Relaxed point defects in CuAuAl2O4 (P-6m2)

Each is one defect in a periodic cell, named by the atoms that it adds and removes. Nearby atoms may have rearranged, and its site needn't be the most stable one. Unless it was free, the lattice is the bulk crystal's, which may come from another functional.

O in place of one Al atom (Al23Au12Cu12O49, charge -1, atomic moments summing to 2 μB), loosely relaxed in r2SCAN:
96
Lattice="8.6252 4.9798 0 0 9.9596 0 0 0 11.7654" pbc="T T T"
Cu 2.885 1.67 0.025
Cu 1.471 4.194 0.047
Cu 4.305 4.152 0.034
Cu 2.885 6.641 0.035
Cu 5.756 6.648 0.019
Cu 4.317 9.126 0.037
Cu 7.159 9.17 0.046
Cu 5.74 11.612 0.036
Cu 8.619 11.615 0.023
O 8.406 5.7 1.546
O 0.034 2.151 1.813
O 1.704 8.97 1.775
O 6.897 13.895 1.758
O 2.875 1.692 1.877
O 1.46 4.205 1.91
O 4.278 4.161 1.89
O 0.004 6.639 1.872
O 2.912 6.622 1.89
O 5.758 6.683 1.869
O 4.352 9.144 1.895
O 7.177 9.193 1.908
O 5.713 11.584 1.895
Al 4.327 2.509 2.834
Al 0.011 5.018 2.849
Al 2.898 5.015 2.848
Al 5.844 4.996 2.814
Al 1.421 7.538 2.835
Al 4.315 7.489 2.836
Al 2.805 9.966 2.824
Al 5.74 9.984 2.849
Al 7.214 12.498 2.843
Al 1.479 2.513 2.922
Al 7.176 7.502 2.905
O 1.589 0.95 3.841
O 5.749 3.331 3.819
O 0.014 3.384 3.846
O 2.912 3.37 3.813
O 1.462 5.826 3.797
O 4.321 5.832 3.789
O 7.062 5.934 3.825
O 0.001 8.146 3.838
O 2.894 8.311 3.819
O 5.736 8.349 3.809
O 4.322 10.813 3.803
O 7.178 10.799 3.803
Au 7.186 5.824 5.835
Au 0.002 8.281 5.834
Au 1.43 10.784 5.842
Au 0.007 3.336 5.919
Au 2.879 3.314 5.905
Au 5.738 3.335 5.885
Au 1.454 5.811 5.89
Au 4.32 5.816 5.879
Au 2.89 8.309 5.893
Au 5.753 8.323 5.903
Au 4.306 10.808 5.884
Au 7.192 10.796 5.89
O 0 3.322 8.022
O 2.868 3.308 8.023
O 1.437 5.794 8.023
O 4.305 5.797 8.014
O 7.174 5.793 7.961
O 2.879 8.282 8.009
O 5.748 8.293 8.025
O 1.443 10.771 7.961
O 4.309 10.777 8.01
O 7.182 10.774 8.017
O 5.735 13.258 7.996
O 8.621 13.257 7.96
Al 1.436 2.476 8.948
Al 5.745 4.967 8.933
Al 1.435 7.455 8.946
Al 7.181 7.457 8.94
Al 2.87 9.943 8.944
Al 7.182 12.433 8.938
Al 8.62 14.916 8.872
Al 2.872 4.969 8.973
Al 4.312 7.455 8.965
Al 5.746 9.946 8.974
Al 8.624 9.949 8.978
Al 4.306 12.434 8.964
O 8.622 6.609 9.834
O 1.435 4.134 9.935
O 4.315 4.135 9.918
O 2.875 6.631 9.922
O 5.76 6.618 9.907
O 1.421 9.118 9.875
O 4.304 9.118 9.92
O 7.187 9.116 9.932
O 2.86 11.599 9.912
O 5.744 11.611 9.918
O 8.619 11.621 9.91
O 7.186 14.091 9.865
Cu 8.528 6.114 11.597
Cu 7.059 13.987 11.735
Cu 1.514 9.063 11.754

O in place of one Al atom (Al23Au12Cu12O49, charge -3), loosely relaxed in r2SCAN:
96
Lattice="8.6252 4.9798 0 0 9.9596 0 0 0 11.7654" pbc="T T T"
Cu 1.427 4.16 0.039
Cu 4.307 4.152 0.037
Cu 2.881 6.609 0.048
Cu 5.757 6.639 0.024
Cu 0.013 6.669 0.022
Cu 4.347 9.142 0.05
Cu 7.194 9.137 0.037
Cu 2.862 11.609 0.026
Cu 5.74 11.625 0.036
O 0.548 9.471 1.473
O 6.839 4.006 1.765
O 8.607 6.981 1.781
O 4.248 4.142 1.89
O 1.453 4.194 1.894
O 0.024 6.633 1.873
O 2.912 6.605 1.908
O 5.736 6.655 1.871
O 1.862 8.907 1.875
O 4.364 9.126 1.91
O 7.175 9.184 1.89
O 2.891 11.61 1.874
O 5.726 11.587 1.89
Al 1.396 2.433 2.826
Al 4.319 2.5 2.831
Al 0.001 4.982 2.833
Al 2.879 4.965 2.844
Al 5.797 4.982 2.844
Al 7.226 7.427 2.839
Al 4.34 7.463 2.848
Al 5.774 9.969 2.843
Al 7.227 12.533 2.813
Al 1.441 7.456 2.914
Al 2.895 9.986 2.924
O 0.006 3.347 3.817
O 2.883 3.326 3.785
O 5.735 3.312 3.813
O 1.459 5.781 3.802
O 4.304 5.798 3.792
O 7.038 5.898 3.827
O 0.022 8.123 3.827
O 5.767 8.32 3.792
O 4.358 10.798 3.801
O 7.193 10.79 3.782
O 1.606 10.873 3.836
O 2.945 8.27 3.855
Au 1.441 0.841 5.847
Au 7.183 5.814 5.837
Au 8.622 13.28 5.839
Au 0.004 3.332 5.895
Au 2.875 3.321 5.885
Au 5.745 3.32 5.89
Au 1.436 5.807 5.901
Au 4.315 5.817 5.891
Au 2.903 8.291 5.919
Au 5.752 8.299 5.891
Au 4.317 10.795 5.903
Au 7.19 10.789 5.881
O 1.433 0.855 7.97
O 2.866 3.331 8.032
O 5.724 3.318 8.015
O 1.436 5.815 8.035
O 4.3 5.815 8.033
O 7.171 5.824 7.975
O 2.892 8.293 8.017
O 5.742 8.311 8.034
O 8.616 8.323 8.021
O 4.306 10.792 8.039
O 7.175 10.793 8.029
O 8.603 13.276 7.966
Al 5.741 4.985 8.946
Al 8.608 4.992 8.877
Al 1.428 7.474 8.934
Al 2.869 9.969 8.94
Al 7.175 12.459 8.944
Al 1.425 2.498 8.951
Al 4.299 2.497 8.974
Al 2.868 4.985 8.981
Al 4.31 7.473 8.981
Al 7.181 7.477 8.952
Al 5.743 9.967 8.981
Al 8.615 9.972 8.973
O 1.431 9.137 9.794
O 2.854 1.659 9.913
O 1.425 4.156 9.925
O 4.306 4.155 9.923
O 7.178 4.163 9.863
O 5.752 6.64 9.913
O 8.612 6.64 9.872
O 2.865 6.651 9.932
O 4.3 9.135 9.934
O 7.183 9.137 9.923
O 5.742 11.63 9.923
O 8.617 11.642 9.906
Cu 1.001 9.311 11.541
Cu 7.055 4.123 11.745
Cu 8.607 6.736 11.759

O in place of one Al atom (Al23Au12Cu12O49, charge -5), loosely relaxed in r2SCAN:
96
Lattice="8.6252 4.9798 0 0 9.9596 0 0 0 11.7654" pbc="T T T"
Cu 2.862 1.66 0.031
Cu 1.407 4.132 0.031
Cu 4.351 4.127 0.033
Cu 5.762 6.633 0.033
Cu 2.868 6.681 0.034
Cu 4.275 9.115 0.033
Cu 7.226 9.112 0.032
Cu 8.618 11.632 0.031
Cu 5.755 11.659 0.033
Cu 0.016 1.931 0.051
Cu 1.653 9.002 0.051
Cu 6.973 13.965 0.054
O 0.004 1.916 1.878
O 4.278 4.131 1.903
O 1.45 4.186 1.903
O 0 6.63 1.888
O 2.908 6.603 1.905
O 5.753 6.632 1.89
O 1.667 8.99 1.877
O 4.355 9.108 1.905
O 7.18 9.16 1.903
O 2.876 11.613 1.888
O 5.72 11.582 1.903
O 6.966 13.969 1.879
Al 0.002 4.982 2.834
Al 2.878 4.971 2.829
Al 4.324 7.456 2.836
Al 5.752 9.951 2.829
Al 4.306 12.436 2.834
Al 1.402 2.426 2.868
Al 5.824 4.966 2.87
Al 7.23 7.403 2.869
Al 1.409 7.524 2.869
Al 2.807 9.947 2.868
Al 7.22 12.503 2.869
O 2.88 3.332 3.783
O 0.004 3.36 3.839
O 1.457 5.793 3.783
O 4.299 5.793 3.79
O 2.918 8.269 3.841
O 5.751 8.31 3.789
O 4.331 10.772 3.783
O 7.173 10.771 3.783
O 5.713 13.247 3.838
O 7.01 5.907 3.913
O 0.002 8.083 3.909
O 1.622 10.888 3.909
Au 1.44 0.832 5.942
Au 0.003 3.344 5.896
Au 2.877 3.32 5.881
Au 5.725 3.305 5.897
Au 1.441 5.819 5.881
Au 4.317 5.812 5.885
Au 7.195 5.812 5.949
Au 0.002 8.301 5.94
Au 2.898 8.285 5.898
Au 5.755 8.293 5.885
Au 4.312 10.789 5.882
Au 7.185 10.792 5.88
O 2.873 3.336 8.017
O 5.703 3.301 7.977
O 0 3.385 7.977
O 1.445 5.819 8.016
O 4.313 5.812 8.016
O 2.921 8.281 7.978
O 5.755 8.311 8.017
O 4.315 10.791 8.017
O 7.18 10.796 8.016
O 1.469 0.859 8.057
O 7.17 5.828 8.073
O 8.623 13.25 8.055
Al 1.436 2.511 8.927
Al 5.743 4.977 8.933
Al 1.446 7.477 8.928
Al 7.193 7.49 8.933
Al 2.88 9.961 8.929
Al 7.176 12.454 8.927
Al 4.303 2.492 8.971
Al 0 5.001 8.972
Al 2.875 4.989 8.974
Al 4.322 7.472 8.974
Al 5.749 9.969 8.974
Al 8.617 4.993 9.594
O 2.882 1.673 9.921
O 0.006 1.875 9.881
O 7.014 4.051 9.884
O 1.446 4.186 9.901
O 4.289 4.151 9.904
O 2.892 6.631 9.902
O 5.744 6.65 9.923
O 1.604 9.041 9.88
O 4.335 9.131 9.903
O 7.181 9.163 9.903
O 5.731 11.608 9.902
O 8.624 11.62 9.92
O 8.62 4.993 11.419

O in place of one Al atom (Al23Au12Cu12O49, charge -2, atomic moments summing to 1 μB), loosely relaxed in r2SCAN:
96
Lattice="8.6252 4.9798 0 0 9.9596 0 0 0 11.7654" pbc="T T T"
Cu 2.882 1.669 0.025
Cu 4.308 4.15 0.034
Cu 1.471 4.193 0.048
Cu 2.886 6.646 0.036
Cu 5.758 6.644 0.019
Cu 4.319 9.125 0.037
Cu 7.159 9.166 0.046
Cu 5.743 11.62 0.036
Cu 8.623 11.616 0.022
O 8.391 5.705 1.539
O 0.035 2.158 1.816
O 1.711 8.973 1.775
O 6.887 13.889 1.753
O 2.875 1.697 1.873
O 1.46 4.208 1.907
O 4.274 4.163 1.889
O 0.006 6.636 1.866
O 2.913 6.623 1.89
O 5.755 6.683 1.869
O 4.355 9.142 1.893
O 7.176 9.192 1.904
O 5.71 11.585 1.89
Al 4.327 2.509 2.833
Al 0.009 5.022 2.849
Al 2.896 5.016 2.847
Al 5.845 4.993 2.811
Al 1.418 7.544 2.837
Al 4.315 7.49 2.836
Al 2.806 9.97 2.825
Al 5.74 9.985 2.847
Al 7.217 12.499 2.843
Al 1.477 2.514 2.921
Al 7.182 7.501 2.902
O 1.591 0.955 3.833
O 5.747 3.33 3.813
O 0.013 3.391 3.842
O 2.911 3.373 3.807
O 1.463 5.826 3.79
O 4.321 5.831 3.784
O 7.06 5.934 3.821
O 0.001 8.143 3.824
O 2.898 8.31 3.814
O 5.738 8.346 3.801
O 4.323 10.811 3.79
O 7.175 10.799 3.788
Au 1.451 0.843 5.846
Au 7.176 5.816 5.834
Au 0.013 8.3 5.837
Au 0.003 3.343 5.919
Au 2.884 3.334 5.904
Au 5.738 3.321 5.886
Au 1.44 5.816 5.889
Au 4.312 5.814 5.878
Au 2.878 8.3 5.893
Au 5.738 8.298 5.901
Au 4.304 10.804 5.884
Au 7.195 10.789 5.89
O 2.869 3.31 8.03
O 1.436 5.792 8.033
O 4.305 5.795 8.019
O 7.174 5.791 7.965
O 2.882 8.279 8.016
O 5.748 8.29 8.032
O 8.624 8.302 8.029
O 1.446 10.775 7.973
O 4.31 10.775 8.026
O 7.181 10.77 8.033
O 5.734 13.256 8.004
O 8.623 13.256 7.974
Al 1.436 2.475 8.948
Al 5.745 4.963 8.934
Al 1.435 7.455 8.946
Al 7.182 7.455 8.94
Al 2.87 9.942 8.947
Al 7.184 12.432 8.938
Al 8.623 14.914 8.875
Al 2.871 4.968 8.974
Al 4.311 7.454 8.967
Al 5.746 9.946 8.977
Al 8.622 9.949 8.979
Al 4.307 12.432 8.966
O 8.622 6.611 9.83
O 1.435 4.132 9.937
O 4.314 4.134 9.919
O 2.875 6.629 9.923
O 5.759 6.615 9.906
O 1.424 9.116 9.875
O 4.306 9.115 9.923
O 7.186 9.111 9.934
O 2.86 11.599 9.915
O 5.745 11.612 9.921
O 8.621 11.618 9.913
O 7.186 14.09 9.863
Cu 8.523 6.121 11.588
Cu 7.076 13.993 11.734
Cu 1.513 9.064 11.754

O in place of one Al atom (Al23Au12Cu12O49, charge -4, atomic moments summing to 1 μB), loosely relaxed in r2SCAN:
96
Lattice="8.6252 4.9798 0 0 9.9596 0 0 0 11.7654" pbc="T T T"
Cu 0.043 1.921 0.043
Cu 4.306 4.139 0.033
Cu 1.441 4.159 0.031
Cu 0.008 6.631 0.031
Cu 2.869 6.689 0.035
Cu 5.724 6.655 0.035
Cu 4.268 9.109 0.035
Cu 7.195 9.145 0.032
Cu 2.889 11.62 0.032
Cu 5.744 11.62 0.031
Cu 6.999 13.947 0.043
Cu 1.592 9.031 0.056
O 0.017 1.915 1.86
O 4.286 4.136 1.891
O 1.456 4.187 1.889
O 0.006 6.63 1.883
O 2.912 6.61 1.901
O 5.76 6.633 1.886
O 1.656 9.001 1.875
O 4.355 9.111 1.9
O 7.186 9.158 1.89
O 2.882 11.617 1.883
O 5.726 11.583 1.89
O 6.977 13.967 1.86
Al 0.008 4.983 2.835
Al 2.884 4.978 2.83
Al 4.328 7.459 2.84
Al 5.755 9.951 2.83
Al 4.312 12.438 2.834
Al 1.412 2.426 2.874
Al 5.833 4.969 2.87
Al 7.237 7.402 2.871
Al 1.414 7.528 2.872
Al 2.81 9.948 2.871
Al 7.228 12.5 2.872
O 2.886 3.337 3.776
O 0.01 3.355 3.829
O 1.46 5.792 3.782
O 4.307 5.794 3.785
O 2.921 8.273 3.84
O 5.76 8.311 3.785
O 4.339 10.777 3.781
O 7.177 10.769 3.777
O 5.723 13.251 3.828
O 7.02 5.905 3.911
O 0.005 8.079 3.911
O 1.63 10.892 3.913
Au 1.435 0.84 5.946
Au 2.871 3.326 5.877
Au 0.006 3.352 5.893
Au 1.437 5.807 5.88
Au 4.318 5.807 5.884
Au 0.01 8.291 5.942
Au 2.898 8.283 5.901
Au 5.765 8.297 5.884
Au 4.32 10.791 5.881
Au 7.187 10.783 5.877
Au 5.729 13.254 5.893
Au 7.21 5.808 5.953
O 2.873 3.332 8.02
O 5.705 3.297 7.984
O 0.001 3.377 7.984
O 1.443 5.821 8.019
O 4.32 5.807 8.021
O 2.911 8.283 7.991
O 5.758 8.3 8.022
O 4.306 10.783 8.021
O 7.177 10.789 8.018
O 1.436 0.842 8.08
O 7.204 5.805 8.111
O 8.618 13.274 8.071
Al 1.442 2.516 8.93
Al 5.741 4.968 8.948
Al 1.442 7.478 8.941
Al 7.195 7.491 8.947
Al 2.872 9.954 8.946
Al 7.173 12.439 8.928
Al 4.301 2.485 8.968
Al 0.001 4.998 8.967
Al 2.876 4.991 8.969
Al 4.32 7.468 8.973
Al 5.743 9.96 8.969
Al 8.601 5.003 9.453
O 2.882 1.67 9.927
O 0.023 1.886 9.902
O 4.29 4.147 9.916
O 1.448 4.186 9.913
O 2.89 6.631 9.908
O 5.746 6.646 9.93
O 1.567 9.053 9.901
O 4.328 9.125 9.91
O 7.181 9.158 9.915
O 5.727 11.598 9.911
O 8.622 11.612 9.925
O 7.017 13.984 9.9
O 8.51 5.062 11.408

O in place of one Au atom (Al24Au11Cu12O49, charge -1), loosely relaxed in r2SCAN:
96
Lattice="8.6252 4.9798 0 0 9.9596 0 0 0 11.7654" pbc="T T T"
Cu 2.888 1.669 0.01
Cu 8.61 6.647 0.01
Cu 1.435 9.112 0.01
O 1.438 4.158 1.85
O 4.319 9.124 1.848
O 0.011 1.652 1.87
O 2.862 1.653 1.87
O 4.306 4.144 1.861
O 0 6.646 1.86
O 2.874 6.644 1.859
O 5.753 6.636 1.858
O 1.435 9.143 1.87
O 7.191 9.127 1.858
O 5.744 11.617 1.859
O 7.18 14.103 1.851
Al 1.436 2.52 2.81
Al 2.875 4.983 2.822
Al 5.746 4.978 2.821
Al 8.598 4.964 2.811
Al 1.438 7.474 2.828
Al 4.315 7.466 2.821
Al 7.191 7.467 2.827
Al 2.901 9.943 2.809
Al 5.753 9.957 2.821
Al 8.624 9.963 2.821
Al 4.307 12.445 2.829
Al 7.184 12.446 2.821
O 1.436 0.83 3.736
O 0.005 3.319 3.754
O 2.868 3.316 3.763
O 1.438 5.812 3.754
O 4.311 5.807 3.752
O 7.19 5.804 3.757
O 2.877 8.304 3.755
O 5.752 8.297 3.753
O 4.308 10.784 3.756
O 7.187 10.79 3.752
O 5.748 13.277 3.755
O 8.624 13.285 3.763
O 1.441 0.832 5.239
Au 0.035 3.27 5.891
Au 2.843 3.252 5.89
Au 5.749 3.319 5.885
Au 1.436 5.809 5.884
Au 4.311 5.806 5.883
Au 7.256 5.809 5.891
Au 5.75 8.299 5.884
Au 0.041 8.364 5.89
Au 2.844 8.35 5.89
Au 4.244 10.798 5.89
Au 7.194 10.793 5.884
O 2.879 3.315 7.997
O 1.439 5.807 8.007
O 4.312 5.808 8.005
O 7.188 5.814 8.004
O 0.006 8.298 7.998
O 2.87 8.296 8.005
O 5.749 8.301 8.007
O 8.621 8.296 8.005
O 4.313 10.795 8.004
O 7.188 10.79 8.006
O 5.753 13.28 8.006
O 1.438 0.83 8.059
Al 0.036 0.021 8.917
Al 1.437 2.448 8.917
Al 0.001 4.971 8.939
Al 2.875 4.971 8.938
Al 5.757 4.983 8.939
Al 1.439 7.469 8.947
Al 4.306 7.473 8.938
Al 7.187 7.47 8.947
Al 2.84 9.98 8.917
Al 5.743 9.963 8.939
Al 4.314 12.448 8.947
Al 7.195 12.453 8.938
O 2.903 1.677 9.927
O 1.439 4.139 9.893
O 4.318 4.152 9.902
O 0 6.633 9.901
O 2.876 6.631 9.903
O 5.742 6.642 9.903
O 8.597 6.656 9.929
O 1.436 9.096 9.927
O 4.304 9.134 9.893
O 7.182 9.135 9.903
O 5.757 11.623 9.903
O 7.198 14.113 9.892
Cu 1.441 4.147 11.748
Cu 4.311 9.13 11.748
Cu 7.19 14.107 11.749
Cu 4.309 4.147 11.761
Cu 0 6.642 11.76
Cu 2.876 6.637 11.761
Cu 5.746 6.639 11.761
Cu 7.185 9.132 11.761
Cu 5.75 11.619 11.761

O in place of one Au atom (Al24Au11Cu12O49, charge -3), loosely relaxed in r2SCAN:
96
Lattice="8.6252 4.9798 0 0 9.9596 0 0 0 11.7654" pbc="T T T"
O 2.951 1.717 1.819
O 7.159 4.183 1.823
O 0.004 6.582 1.823
O 2.877 6.639 1.843
O 5.729 6.671 1.844
O 8.591 6.688 1.821
O 1.47 9.12 1.803
O 4.325 9.159 1.848
O 1.453 4.145 1.857
O 4.314 4.17 1.854
O 7.187 9.14 1.854
O 5.771 11.631 1.851
Al 1.449 2.475 2.805
Al 4.329 2.509 2.817
Al 0.008 4.976 2.819
Al 2.882 4.989 2.82
Al 5.761 5.004 2.805
Al 1.436 7.488 2.783
Al 4.302 7.494 2.817
Al 7.188 7.477 2.808
Al 2.855 9.994 2.815
Al 5.753 9.973 2.816
Al 7.207 12.472 2.777
Al 0.049 0.028 2.859
O 1.475 0.88 3.6
O 8.623 13.265 3.586
O 0.004 3.33 3.75
O 5.754 3.337 3.734
O 1.447 5.814 3.739
O 4.313 5.827 3.73
O 7.183 5.832 3.711
O 2.876 8.316 3.713
O 5.75 8.317 3.739
O 7.19 10.791 3.747
O 2.888 3.333 3.766
O 4.326 10.81 3.751
Au 0.031 3.265 5.878
Au 2.854 3.28 5.879
Au 5.728 3.345 5.879
Au 1.475 5.799 5.879
Au 7.331 5.766 5.879
Au 4.34 5.859 5.879
Au 5.724 8.282 5.878
Au 2.695 8.466 5.88
O 0.809 9.93 5.882
Au 7.164 10.736 5.879
Au 4.267 10.79 5.879
Au 8.49 13.052 5.879
O 0.011 3.326 8.007
O 2.893 3.33 7.992
O 5.76 3.333 8.022
O 1.453 5.811 8.019
O 4.319 5.823 8.026
O 7.19 5.827 8.046
O 2.882 8.312 8.046
O 5.757 8.312 8.017
O 4.33 10.807 8.006
O 7.196 10.788 8.009
O 1.483 0.876 8.159
O 0.006 8.281 8.172
Al 4.334 2.506 8.94
Al 0.014 4.973 8.938
Al 2.887 4.986 8.937
Al 4.309 7.49 8.94
Al 7.194 7.472 8.948
Al 0.055 9.983 8.898
Al 2.862 9.99 8.945
Al 5.758 9.969 8.939
Al 1.455 2.471 8.953
Al 5.767 5 8.951
Al 1.443 7.485 8.976
Al 7.213 12.468 8.98
O 2.957 1.715 9.939
O 1.458 4.142 9.899
O 4.319 4.167 9.902
O 7.164 4.179 9.934
O 0.009 6.579 9.934
O 2.883 6.635 9.913
O 5.735 6.668 9.912
O 8.598 6.685 9.937
O 7.192 9.137 9.901
O 4.331 9.156 9.907
O 5.776 11.628 9.903
O 1.476 9.117 9.957
Cu 2.968 1.725 11.762
Cu 1.463 4.141 11.76
Cu 4.319 4.173 11.76
Cu 7.163 4.195 11.761
Cu 0.012 6.557 11.761
Cu 2.892 6.629 11.761
Cu 5.734 6.672 11.76
Cu 8.585 6.685 11.761
Cu 1.469 9.123 11.763
Cu 7.193 9.136 11.759
Cu 4.331 9.161 11.76
Cu 5.769 11.63 11.759

O in place of one Au atom (Al24Au11Cu12O49, charge -2, atomic moments summing to 0.9 μB), loosely relaxed in r2SCAN:
96
Lattice="8.6252 4.9798 0 0 9.9596 0 0 0 11.7654" pbc="T T T"
O 2.944 1.708 1.823
O 0.003 6.616 1.847
O 2.876 6.641 1.85
O 5.736 6.666 1.847
O 8.593 6.683 1.827
O 1.437 9.102 1.83
O 1.451 4.15 1.859
O 4.325 4.166 1.856
O 7.194 4.166 1.85
O 7.189 9.147 1.857
O 4.313 9.154 1.854
O 5.77 11.63 1.859
Al 1.449 2.474 2.807
Al 4.326 2.505 2.818
Al 0.009 4.977 2.82
Al 2.886 4.986 2.818
Al 5.765 5.001 2.807
Al 1.44 7.479 2.804
Al 4.305 7.489 2.817
Al 7.19 7.479 2.808
Al 2.852 9.993 2.82
Al 5.749 9.971 2.818
Al 7.201 12.464 2.799
Al 0.047 0.034 2.871
O 1.475 0.879 3.618
O 5.757 3.334 3.75
O 1.448 5.812 3.749
O 4.315 5.823 3.736
O 7.183 5.83 3.729
O 2.874 8.312 3.738
O 5.752 8.316 3.743
O 8.619 13.255 3.717
O 0.005 3.328 3.759
O 2.889 3.331 3.768
O 4.322 10.807 3.761
O 7.192 10.792 3.761
Au 0.035 3.269 5.879
Au 2.855 3.283 5.88
Au 5.729 3.34 5.879
Au 1.477 5.784 5.879
Au 4.343 5.849 5.879
Au 7.264 5.811 5.878
Au 5.739 8.297 5.878
Au 2.794 8.401 5.879
O 0.797 9.963 5.882
Au 4.264 10.793 5.879
Au 7.174 10.756 5.879
Au 8.545 13.105 5.878
O 0.009 3.326 7.998
O 2.892 3.329 7.991
O 5.76 3.332 8.009
O 1.451 5.81 8.009
O 4.319 5.821 8.021
O 7.187 5.827 8.029
O 2.878 8.31 8.019
O 5.755 8.314 8.013
O 4.325 10.806 7.997
O 7.195 10.79 7.997
O 8.622 13.253 8.04
O 1.479 0.877 8.141
Al 0.05 0.032 8.885
Al 4.329 2.503 8.941
Al 0.012 4.975 8.936
Al 2.889 4.985 8.939
Al 5.768 4.999 8.95
Al 4.309 7.487 8.939
Al 7.194 7.476 8.949
Al 2.855 9.991 8.938
Al 5.752 9.969 8.939
Al 1.453 2.473 8.951
Al 1.443 7.477 8.952
Al 7.204 12.463 8.958
O 2.948 1.707 9.936
O 1.454 4.149 9.897
O 4.328 4.165 9.901
O 7.197 4.164 9.907
O 0.006 6.614 9.909
O 2.879 6.64 9.905
O 5.74 6.664 9.909
O 8.596 6.681 9.93
O 1.44 9.099 9.927
O 7.193 9.145 9.898
O 4.316 9.152 9.901
O 5.774 11.628 9.898
Cu 2.964 1.717 11.762
Cu 1.459 4.148 11.76
Cu 4.33 4.167 11.76
Cu 7.206 4.177 11.76
Cu 0.008 6.607 11.76
Cu 2.883 6.642 11.759
Cu 5.74 6.669 11.76
Cu 8.585 6.675 11.761
Cu 1.424 9.096 11.761
Cu 7.196 9.148 11.76
Cu 4.317 9.158 11.76
Cu 5.772 11.631 11.76

Cu in place of one O atom (Al24Au12Cu13O47, charge +1), loosely relaxed in r2SCAN:
96
Lattice="8.6252 4.9798 0 0 9.9596 0 0 0 11.7654" pbc="T T T"
Cu 2.8 1.69 0.016
Cu 4.313 4.169 0.01
Cu 0.001 6.649 0.009
Cu 2.898 6.656 0.013
Cu 5.82 6.659 0.014
Cu 4.312 9.151 0.009
Cu 5.728 11.636 0.013
Cu 0.012 2.761 1.001
O 7.164 4.141 1.843
O 1.46 9.12 1.844
O 2.902 1.718 1.883
O 1.451 4.221 1.875
O 4.312 4.191 1.875
O 0 6.661 1.875
O 2.878 6.671 1.88
O 5.722 6.695 1.88
O 4.312 9.172 1.873
O 7.173 9.203 1.878
O 5.748 11.652 1.881
Al 4.333 2.535 2.836
Al 5.753 5.019 2.804
Al 1.44 7.49 2.835
Al 4.293 7.516 2.834
Al 0.001 9.921 2.764
Al 2.874 9.998 2.804
Al 7.185 12.47 2.836
Al 1.534 2.554 2.914
Al -0.001 5.042 2.858
Al 2.904 5.037 2.854
Al 7.094 7.535 2.907
Al 5.722 10.017 2.855
O 1.378 0.878 3.667
O 0.001 3.316 3.721
O 7.25 5.86 3.663
O 2.909 3.382 3.805
O 5.764 3.367 3.775
O 1.445 5.839 3.789
O 4.333 5.855 3.784
O 0 8.32 3.76
O 2.863 8.345 3.772
O 5.718 8.361 3.801
O 4.294 10.834 3.785
O 7.182 10.82 3.789
Au 1.426 0.834 5.845
Au 7.201 5.816 5.843
Au 2.886 3.332 5.926
Au 5.751 3.332 5.894
Au 1.438 5.82 5.906
Au 4.322 5.827 5.901
Au 0 8.317 5.877
Au 2.878 8.311 5.892
Au 5.736 8.314 5.924
Au 8.623 8.307 5.894
Au 4.305 10.807 5.903
Au 7.186 10.804 5.906
O 0 3.317 8.021
O 2.871 3.306 8.02
O 1.439 5.8 8.009
O 4.31 5.799 8.01
O 7.17 5.789 7.976
O 0 8.281 7.989
O 2.883 8.283 8.004
O 5.755 8.287 8.021
O 1.457 10.769 7.977
O 4.315 10.78 8.013
O 7.186 10.78 8.01
O 5.742 13.263 8.002
Al 5.75 4.969 8.941
Al 1.44 7.455 8.943
Al 0 9.949 8.888
Al 2.876 9.948 8.943
Al 7.185 12.435 8.943
Al 1.427 2.465 8.96
Al 0 4.969 8.96
Al 2.877 4.969 8.951
Al 7.197 7.445 8.96
Al 4.319 7.457 8.962
Al 5.748 9.948 8.952
Al 4.307 12.437 8.963
O 1.445 4.149 9.912
O 4.315 4.14 9.916
O 0 6.632 9.912
O 2.879 6.63 9.917
O 5.761 6.624 9.916
O 8.624 6.59 9.856
O 1.44 9.106 9.892
O 4.31 9.12 9.915
O 7.18 9.128 9.914
O 2.863 11.605 9.918
O 5.747 11.611 9.917
O 7.184 14.087 9.89
Cu 8.619 5.906 11.671
Cu 1.52 9.022 11.748
Cu 7.097 14.001 11.747
Cu 1.58 4.302 11.753
Cu 7.051 9.278 11.757
